Relaxed structures from a DFT study of benzaldehyde adsorbed on Mo(110), with half a layer of O in threefold hollows (2×1)

They can include metastable forms and reference structures, such as a clean host or a free molecule. Learned potentials proposed many of the starting structures, and made any amorphous part.

A slab (C7H6Mo64O9), relaxed in r2SCAN+rVV10 with the first 32 atoms held:
86
Lattice="10.8912 0 0 -3.6304 10.2683 0 0 0 29" pbc="T T F"
Mo 0.908 1.284 5
Mo 3.63 1.284 5
Mo 6.353 1.284 5
Mo 9.076 1.284 5
Mo 0 3.851 5
Mo 2.723 3.851 5
Mo 5.446 3.851 5
Mo 8.168 3.851 5
Mo -0.908 6.418 5
Mo 1.815 6.418 5
Mo 4.538 6.418 5
Mo 7.261 6.418 5
Mo -1.815 8.985 5
Mo 0.908 8.985 5
Mo 3.63 8.985 5
Mo 6.353 8.985 5
Mo 0 0 7.223
Mo 2.723 0 7.223
Mo 5.446 0 7.223
Mo 8.168 0 7.223
Mo -0.908 2.567 7.223
Mo 1.815 2.567 7.223
Mo 4.538 2.567 7.223
Mo 7.261 2.567 7.223
Mo -1.815 5.134 7.223
Mo 0.908 5.134 7.223
Mo 3.63 5.134 7.223
Mo 6.353 5.134 7.223
Mo -2.723 7.701 7.223
Mo 0 7.701 7.223
Mo 2.723 7.701 7.223
Mo 5.446 7.701 7.223
Mo 3.62 1.297 9.437
Mo 9.062 1.309 9.412
Mo 8.144 3.865 9.406
Mo 7.241 6.433 9.415
Mo 0.899 8.99 9.434
Mo 6.336 9.007 9.419
Mo 0.906 1.287 9.481
Mo 6.345 1.294 9.48
Mo -0.015 3.848 9.463
Mo 2.695 3.87 9.453
Mo 5.427 3.873 9.483
Mo -0.906 6.42 9.473
Mo 1.814 6.419 9.481
Mo 4.519 6.442 9.515
Mo -1.813 8.99 9.477
Mo 3.638 9.019 9.451
Mo 10.79 0.077 11.618
Mo 4.419 2.679 11.627
Mo 9.879 2.675 11.599
Mo 8.966 5.194 11.592
Mo 8.041 7.779 11.608
Mo 5.345 0.022 11.654
Mo 1.808 2.519 11.693
Mo 7.274 2.54 11.676
Mo 0.918 5.109 11.74
Mo 6.357 5.107 11.676
Mo -0.005 7.681 11.695
Mo 5.467 7.666 11.685
Mo 2.607 7.821 11.714
Mo -0.887 10.234 11.695
Mo 4.565 10.254 11.651
Mo 3.523 5.106 11.765
O 1.3 0.892 12.81
O 6.75 0.926 12.788
O 0.384 3.42 12.83
O 5.859 3.474 12.811
O -0.586 6.029 12.78
O 5.015 6.046 12.847
O -1.44 8.612 12.793
O 4.189 8.707 12.845
O 2.271 5.456 13.412
C 2.474 6.814 13.718
H 3.482 6.946 14.117
H 2.501 9.404 14.331
C 1.457 7.521 14.527
C 1.605 8.916 14.698
H 0.277 5.812 15.065
C 0.378 6.886 15.149
C 0.653 9.652 15.391
H 4.412 0.454 15.5
C -0.56 7.628 15.853
C -0.445 9.011 15.955
H -1.394 7.121 16.323
H -1.197 9.584 16.484

A slab (C7H6Mo64O9), relaxed in r2SCAN+rVV10 with the first 32 atoms held:
86
Lattice="10.8912 0 0 -3.6304 10.2683 0 0 0 29" pbc="T T F"
Mo 0.908 1.284 5
Mo 3.63 1.284 5
Mo 6.353 1.284 5
Mo 9.076 1.284 5
Mo 0 3.851 5
Mo 2.723 3.851 5
Mo 5.446 3.851 5
Mo 8.168 3.851 5
Mo -0.908 6.418 5
Mo 1.815 6.418 5
Mo 4.538 6.418 5
Mo 7.261 6.418 5
Mo -1.815 8.985 5
Mo 0.908 8.985 5
Mo 3.63 8.985 5
Mo 6.353 8.985 5
Mo 0 0 7.223
Mo 2.723 0 7.223
Mo 5.446 0 7.223
Mo 8.168 0 7.223
Mo -0.908 2.567 7.223
Mo 1.815 2.567 7.223
Mo 4.538 2.567 7.223
Mo 7.261 2.567 7.223
Mo -1.815 5.134 7.223
Mo 0.908 5.134 7.223
Mo 3.63 5.134 7.223
Mo 6.353 5.134 7.223
Mo -2.723 7.701 7.223
Mo 0 7.701 7.223
Mo 2.723 7.701 7.223
Mo 5.446 7.701 7.223
Mo 3.616 1.309 9.412
Mo 9.066 1.297 9.437
Mo 2.698 3.865 9.406
Mo 1.795 6.433 9.415
Mo 0.891 9.006 9.419
Mo 6.345 8.99 9.434
Mo 0.9 1.294 9.48
Mo 6.351 1.287 9.481
Mo 5.431 3.848 9.463
Mo -0.019 3.873 9.483
Mo 8.141 3.87 9.453
Mo -0.927 6.442 9.515
Mo 4.539 6.42 9.473
Mo 7.26 6.418 9.481
Mo -1.807 9.019 9.45
Mo 3.633 8.99 9.477
Mo 5.344 0.077 11.618
Mo 4.433 2.675 11.599
Mo 9.865 2.679 11.627
Mo 3.52 5.193 11.592
Mo 2.595 7.779 11.608
Mo 10.791 0.022 11.653
Mo 1.828 2.54 11.676
Mo 7.253 2.519 11.693
Mo 0.911 5.107 11.676
Mo 6.363 5.109 11.739
Mo 0.021 7.666 11.685
Mo 5.44 7.681 11.696
Mo 8.053 7.821 11.714
Mo 4.558 10.234 11.695
Mo -0.881 10.254 11.651
Mo 8.968 5.106 11.765
O 1.304 0.926 12.788
O 6.745 0.892 12.81
O 5.829 3.42 12.83
O 0.413 3.474 12.811
O -0.432 6.046 12.848
O 4.859 6.029 12.78
O 4.005 8.612 12.793
O -1.258 8.707 12.845
O 7.716 5.457 13.411
C 7.917 6.814 13.718
H -1.968 6.949 14.117
H -2.958 9.405 14.331
C 6.897 7.518 14.527
C 7.039 8.913 14.698
H 5.724 5.804 15.065
C 5.821 6.878 15.149
C 6.084 9.645 15.391
H 9.839 0.448 15.501
C 4.88 7.617 15.853
C 4.988 9 15.955
H 4.047 7.105 16.322
H 4.234 9.568 16.485

A slab (C7H6Mo64O9), relaxed in r2SCAN+rVV10 with the first 32 atoms held:
86
Lattice="10.8912 0 0 -3.6304 10.2683 0 0 0 29" pbc="T T F"
Mo 0.908 1.284 5
Mo 3.63 1.284 5
Mo 6.353 1.284 5
Mo 9.076 1.284 5
Mo 0 3.851 5
Mo 2.723 3.851 5
Mo 5.446 3.851 5
Mo 8.168 3.851 5
Mo -0.908 6.418 5
Mo 1.815 6.418 5
Mo 4.538 6.418 5
Mo 7.261 6.418 5
Mo -1.815 8.985 5
Mo 0.908 8.985 5
Mo 3.63 8.985 5
Mo 6.353 8.985 5
Mo 0 0 7.223
Mo 2.723 0 7.223
Mo 5.446 0 7.223
Mo 8.168 0 7.223
Mo -0.908 2.567 7.223
Mo 1.815 2.567 7.223
Mo 4.538 2.567 7.223
Mo 7.261 2.567 7.223
Mo -1.815 5.134 7.223
Mo 0.908 5.134 7.223
Mo 3.63 5.134 7.223
Mo 6.353 5.134 7.223
Mo -2.723 7.701 7.223
Mo 0 7.701 7.223
Mo 2.723 7.701 7.223
Mo 5.446 7.701 7.223
Mo 3.609 1.298 9.424
Mo 9.06 1.308 9.42
Mo 2.71 3.871 9.444
Mo 8.142 3.851 9.412
Mo 1.798 6.437 9.446
Mo 7.244 6.431 9.418
Mo 6.339 9.001 9.423
Mo 0.903 1.293 9.479
Mo 6.342 1.29 9.481
Mo -0.004 3.851 9.469
Mo 5.427 3.862 9.49
Mo -0.922 6.42 9.47
Mo 4.527 6.432 9.495
Mo -1.813 8.983 9.485
Mo 0.901 8.983 9.456
Mo 3.641 9.003 9.482
Mo 5.343 0.117 11.611
Mo 10.793 0.081 11.617
Mo 4.427 2.65 11.636
Mo 9.866 2.641 11.622
Mo 8.947 5.213 11.595
Mo 8.085 7.789 11.625
Mo 1.84 2.54 11.696
Mo 7.279 2.541 11.696
Mo 0.872 5.082 11.663
Mo 6.368 5.103 11.679
Mo 3.511 5.267 11.704
Mo 2.623 7.71 11.728
Mo 5.471 7.691 11.678
Mo -0.885 10.235 11.698
Mo 4.553 10.232 11.68
Mo 0.037 7.684 11.759
O 1.307 0.917 12.802
O 6.758 0.912 12.809
O 0.386 3.453 12.81
O 5.829 3.479 12.813
O -0.585 5.993 12.799
O 5.036 6.073 12.82
O -1.429 8.634 12.832
O 4.113 8.65 12.836
O 1.478 7.687 13.463
C 2.063 6.474 13.739
H 1.322 5.663 13.82
H 2.943 4.224 14.802
C 3.025 6.377 14.841
H 3.286 8.487 15.144
C 3.397 5.095 15.269
C 3.586 7.497 15.458
C 4.347 4.934 16.261
C 4.529 7.328 16.462
H 4.639 3.938 16.571
C 4.923 6.053 16.856
H 4.962 8.199 16.939
H 5.671 5.931 17.63

A slab (C7H6Mo64O9), relaxed in r2SCAN+rVV10 with the first 32 atoms held:
86
Lattice="10.8912 0 0 -3.6304 10.2683 0 0 0 29" pbc="T T F"
Mo 0.908 1.284 5
Mo 3.63 1.284 5
Mo 6.353 1.284 5
Mo 9.076 1.284 5
Mo 0 3.851 5
Mo 2.723 3.851 5
Mo 5.446 3.851 5
Mo 8.168 3.851 5
Mo -0.908 6.418 5
Mo 1.815 6.418 5
Mo 4.538 6.418 5
Mo 7.261 6.418 5
Mo -1.815 8.985 5
Mo 0.908 8.985 5
Mo 3.63 8.985 5
Mo 6.353 8.985 5
Mo 0 0 7.223
Mo 2.723 0 7.223
Mo 5.446 0 7.223
Mo 8.168 0 7.223
Mo -0.908 2.567 7.223
Mo 1.815 2.567 7.223
Mo 4.538 2.567 7.223
Mo 7.261 2.567 7.223
Mo -1.815 5.134 7.223
Mo 0.908 5.134 7.223
Mo 3.63 5.134 7.223
Mo 6.353 5.134 7.223
Mo -2.723 7.701 7.223
Mo 0 7.701 7.223
Mo 2.723 7.701 7.223
Mo 5.446 7.701 7.223
Mo 3.611 1.304 9.443
Mo 9.057 1.299 9.422
Mo 2.717 3.853 9.449
Mo 8.151 3.867 9.426
Mo 1.792 6.435 9.421
Mo 7.244 6.439 9.43
Mo 0.895 9.001 9.432
Mo 6.331 8.991 9.421
Mo 0.896 1.284 9.466
Mo 6.333 1.305 9.497
Mo -0.002 3.856 9.48
Mo 5.446 3.863 9.496
Mo -0.913 6.427 9.484
Mo 4.529 6.426 9.48
Mo -1.816 8.99 9.478
Mo 3.625 8.993 9.485
Mo 5.329 0.094 11.644
Mo 10.776 0.089 11.608
Mo 9.879 2.657 11.622
Mo 8.97 5.215 11.629
Mo 3.523 5.258 11.6
Mo 2.619 7.772 11.636
Mo 8.054 7.777 11.63
Mo 7.284 2.547 11.688
Mo 1.832 2.575 11.701
Mo 4.44 2.584 11.736
Mo 0.916 5.113 11.69
Mo 6.369 5.089 11.697
Mo 0.025 7.674 11.698
Mo 5.468 7.674 11.699
Mo -0.919 10.22 11.671
Mo 4.562 10.233 11.683
O 1.293 0.872 12.807
O 6.819 0.915 12.818
O 0.393 3.489 12.826
O 4.949 6.042 12.813
O -0.511 6.052 12.817
O -1.414 8.606 12.812
O 4.021 8.611 12.822
O 5.905 3.485 12.861
O 3.167 2.729 13.562
H 5.299 1.341 14.353
C 2.706 2.109 14.573
C 4.649 0.61 14.814
H 1.718 2.415 14.924
H 2.53 9.365 14.92
C 3.325 0.962 15.141
C 1.51 9.631 15.173
C 0.687 8.731 15.847
C 2.522 0.066 15.87
H 1.497 0.335 16.098
H 1.062 7.747 16.1
C -0.614 9.088 16.204
H -1.246 8.379 16.724

A slab (C7H6Mo64O9), relaxed in rev-vdW-DF2 with the first 32 atoms held:
86
Lattice="10.9054 0 0 -3.6351 10.2817 0 0 0 29.0377" pbc="T T F"
Mo 0.909 1.286 5.007
Mo 3.635 1.286 5.007
Mo 6.361 1.286 5.007
Mo 9.088 1.286 5.007
Mo 0 3.856 5.007
Mo 2.727 3.856 5.007
Mo 5.453 3.856 5.007
Mo 8.179 3.856 5.007
Mo -0.909 6.426 5.007
Mo 1.817 6.426 5.007
Mo 4.544 6.426 5.007
Mo 7.27 6.426 5.007
Mo -1.817 8.997 5.007
Mo 0.909 8.997 5.007
Mo 3.635 8.997 5.007
Mo 6.361 8.997 5.007
Mo 0 0 7.232
Mo 2.727 0 7.232
Mo 5.453 0 7.232
Mo 8.179 0 7.232
Mo -0.909 2.57 7.232
Mo 1.817 2.57 7.232
Mo 4.544 2.57 7.232
Mo 7.27 2.57 7.232
Mo -1.817 5.141 7.232
Mo 0.909 5.141 7.232
Mo 3.635 5.141 7.232
Mo 6.361 5.141 7.232
Mo -2.727 7.711 7.232
Mo 0 7.711 7.232
Mo 2.727 7.711 7.232
Mo 5.453 7.711 7.232
Mo 3.619 1.313 9.424
Mo 9.076 1.3 9.447
Mo 2.7 3.871 9.42
Mo 1.796 6.443 9.427
Mo 0.89 9.019 9.431
Mo 6.352 9.002 9.444
Mo 0.898 1.295 9.493
Mo 6.357 1.29 9.493
Mo -0.021 3.879 9.495
Mo 5.437 3.854 9.476
Mo 8.149 3.876 9.463
Mo -0.929 6.449 9.525
Mo 4.544 6.429 9.487
Mo 7.268 6.427 9.491
Mo -1.81 9.029 9.46
Mo 3.636 9.003 9.49
Mo 5.347 0.087 11.633
Mo 4.434 2.683 11.618
Mo 9.876 2.686 11.644
Mo 3.519 5.21 11.611
Mo 2.599 7.799 11.625
Mo 10.802 0.034 11.665
Mo 7.256 2.531 11.703
Mo 1.823 2.551 11.688
Mo 0.906 5.122 11.687
Mo 0.011 7.687 11.696
Mo 5.442 7.697 11.706
Mo 8.06 7.836 11.726
Mo -0.893 10.275 11.662
Mo 4.557 10.255 11.706
Mo 6.361 5.125 11.751
Mo 8.983 5.123 11.771
O 1.305 0.927 12.813
O 6.759 0.9 12.834
O 0.42 3.485 12.836
O 4.871 6.049 12.807
O 4.016 8.629 12.821
O 5.835 3.432 12.853
O -0.433 6.063 12.868
O -1.266 8.725 12.868
O 7.729 5.472 13.415
C 7.897 6.832 13.754
H -1.984 6.983 14.13
H -3.049 9.41 14.454
C 6.882 7.476 14.621
C 6.993 8.869 14.849
H 5.77 5.693 15.117
C 5.841 6.773 15.247
C 6.042 9.542 15.612
H 9.773 0.337 15.764
C 4.901 7.454 16.017
C 4.981 8.838 16.184
H 4.091 6.896 16.49
H 4.227 9.365 16.771

A slab (C7H6Mo64O9), relaxed in vdW-DF2 with the first 32 atoms held:
86
Lattice="11.1831 0 0 -3.7277 10.5435 0 0 0 29.7772" pbc="T T F"
Mo 0.932 1.318 5.134
Mo 3.727 1.318 5.134
Mo 6.523 1.318 5.134
Mo 9.319 1.318 5.134
Mo 0 3.954 5.134
Mo 2.796 3.954 5.134
Mo 5.592 3.954 5.134
Mo 8.387 3.954 5.134
Mo -0.932 6.59 5.134
Mo 1.864 6.59 5.134
Mo 4.66 6.59 5.134
Mo 7.456 6.59 5.134
Mo -1.864 9.226 5.134
Mo 0.932 9.226 5.134
Mo 3.727 9.226 5.134
Mo 6.523 9.226 5.134
Mo 0 0 7.417
Mo 2.796 0 7.417
Mo 5.592 0 7.417
Mo 8.387 0 7.417
Mo -0.932 2.636 7.417
Mo 1.864 2.636 7.417
Mo 4.66 2.636 7.417
Mo 7.456 2.636 7.417
Mo -1.864 5.272 7.417
Mo 0.932 5.272 7.417
Mo 3.727 5.272 7.417
Mo 6.523 5.272 7.417
Mo -2.796 7.907 7.417
Mo 0 7.907 7.417
Mo 2.796 7.907 7.417
Mo 5.592 7.907 7.417
Mo 0.928 1.328 9.737
Mo 3.711 1.348 9.665
Mo 6.522 1.323 9.737
Mo 9.311 1.335 9.693
Mo -0.018 3.979 9.738
Mo 2.768 3.971 9.664
Mo 5.577 3.953 9.718
Mo 8.355 3.973 9.698
Mo 1.845 6.609 9.67
Mo 4.659 6.592 9.729
Mo 7.459 6.593 9.739
Mo 3.731 9.235 9.732
Mo 6.512 9.229 9.682
Mo -1.851 9.259 9.705
Mo 0.912 9.254 9.671
Mo -0.947 6.614 9.767
Mo 5.47 0.088 11.931
Mo 4.527 2.753 11.914
Mo 10.107 2.776 11.944
Mo 3.597 5.346 11.914
Mo 2.646 8.002 11.925
Mo 11.073 0.014 11.965
Mo 1.884 2.602 11.995
Mo 7.451 2.581 12.003
Mo 0.95 5.246 11.989
Mo 6.533 5.242 12.041
Mo 0.027 7.878 11.995
Mo 5.589 7.883 11.996
Mo 8.217 8.054 12.048
Mo -0.892 10.529 11.973
Mo 4.693 10.506 12.009
Mo 9.204 5.225 12.064
O 1.312 0.932 13.114
O 6.926 0.909 13.132
O 5.978 3.505 13.148
O 0.439 3.566 13.137
O 5.006 6.202 13.107
O 4.119 8.837 13.121
O -0.459 6.216 13.152
O -1.306 8.938 13.166
O 7.951 5.629 13.742
C 8.055 6.976 14.174
H -2.098 7.194 14.454
C 7.072 7.471 15.163
H -3.232 9.453 15.175
H 6.011 5.613 15.455
C 7.159 8.827 15.57
C 6.07 6.657 15.729
C 6.238 9.358 16.471
C 5.157 7.196 16.638
H 6.31 10.399 16.761
C 5.224 8.547 17.001
H 4.389 6.561 17.063
H 4.504 8.96 17.695
